Relaxed crystal structures

Fe2GeB2 (Cmmm), relaxed in r2SCAN:
{"group": "Cmmm", "cell": {"a": 2.972, "b": 10.714, "c": 2.932}, "sites": [["Fe", "4j", 0, 0.3555, 0.5], ["B", "4i", 0, 0.2088, 0], ["Ge", "2a", 0, 0, 0]]}

Fe4Pd4B (I4/mmm), relaxed in r2SCAN:
{"group": "I4/mmm", "cell": {"a": 5.499, "c": 7.894}, "sites": [["Fe", "4d", 0, 0.5, 0.25], ["Fe", "4e", 0, 0, 0.258], ["Pd", "8h", 0.2592, 0.2592, 0], ["B", "2a", 0, 0, 0]]}

Fe15Rh8B6 (Fm-3m), relaxed in r2SCAN:
{"group": "Fm-3m", "cell": {"a": 11.001}, "sites": [["Fe", "4a", 0, 0, 0], ["Fe", "8c", 0.25, 0.25, 0.25], ["Rh", "32f", 0.3776, 0.3776, 0.3776], ["Fe", "48h", 0, 0.1687, 0.1687], ["B", "24e", 0.2817, 0, 0]]}

FeB (Cmcm), relaxed in r2SCAN:
{"group": "Cmcm", "cell": {"a": 2.904, "b": 7.59, "c": 2.921}, "sites": [["Fe", "4c", 0, 0.1458, 0.25], ["B", "4c", 0, 0.4335, 0.25]]}

Fe2PtB2 (Cmmm), relaxed in r2SCAN:
{"group": "Cmmm", "cell": {"a": 2.947, "b": 10.818, "c": 3.107}, "sites": [["Fe", "4j", 0, 0.3473, 0.5], ["B", "4i", 0, 0.2049, 0], ["Pt", "2a", 0, 0, 0]]}

Fe2RhB2 (Cmmm), relaxed in r2SCAN:
{"group": "Cmmm", "cell": {"a": 2.925, "b": 10.997, "c": 2.969}, "sites": [["Fe", "4j", 0, 0.35, 0.5], ["B", "4i", 0, 0.2037, 0], ["Rh", "2a", 0, 0, 0]]}

Fe2CoB3 (P-1), relaxed in r2SCAN:
{"group": "P-1", "cell": {"a": 4.013, "b": 4.127, "c": 6.424, "alpha": 81.8, "beta": 107.74, "gamma": 75.67}, "sites": [["Co", "2i", 0.8532, 0.8753, 0.1323], ["Fe", "2i", 0.1709, 0.2125, 0.4629], ["Fe", "2i", 0.5047, 0.5584, 0.7983], ["B", "2i", 0.3717, 0.9696, 0.2228], ["B", "2i", 0.6929, 0.3127, 0.5638], ["B", "2i", 0.0271, 0.648, 0.8948]]}

FeB (Pnma), relaxed in r2SCAN:
{"group": "Pnma", "cell": {"a": 10.891, "b": 2.919, "c": 4.063}, "sites": [["Fe", "4c", 0.036, 0.75, 0.2559], ["Fe", "4c", 0.2138, 0.25, 0.4928], ["B", "4c", 0.1418, 0.25, 0.9876], ["B", "4c", 0.1079, 0.75, 0.7571]]}

FeB (P-6m2), relaxed in r2SCAN:
{"group": "P-6m2", "cell": {"a": 2.632, "c": 2.674}, "sites": [["Fe", "1a", 0, 0, 0], ["B", "1d", "1/3", "2/3", 0.5]]}
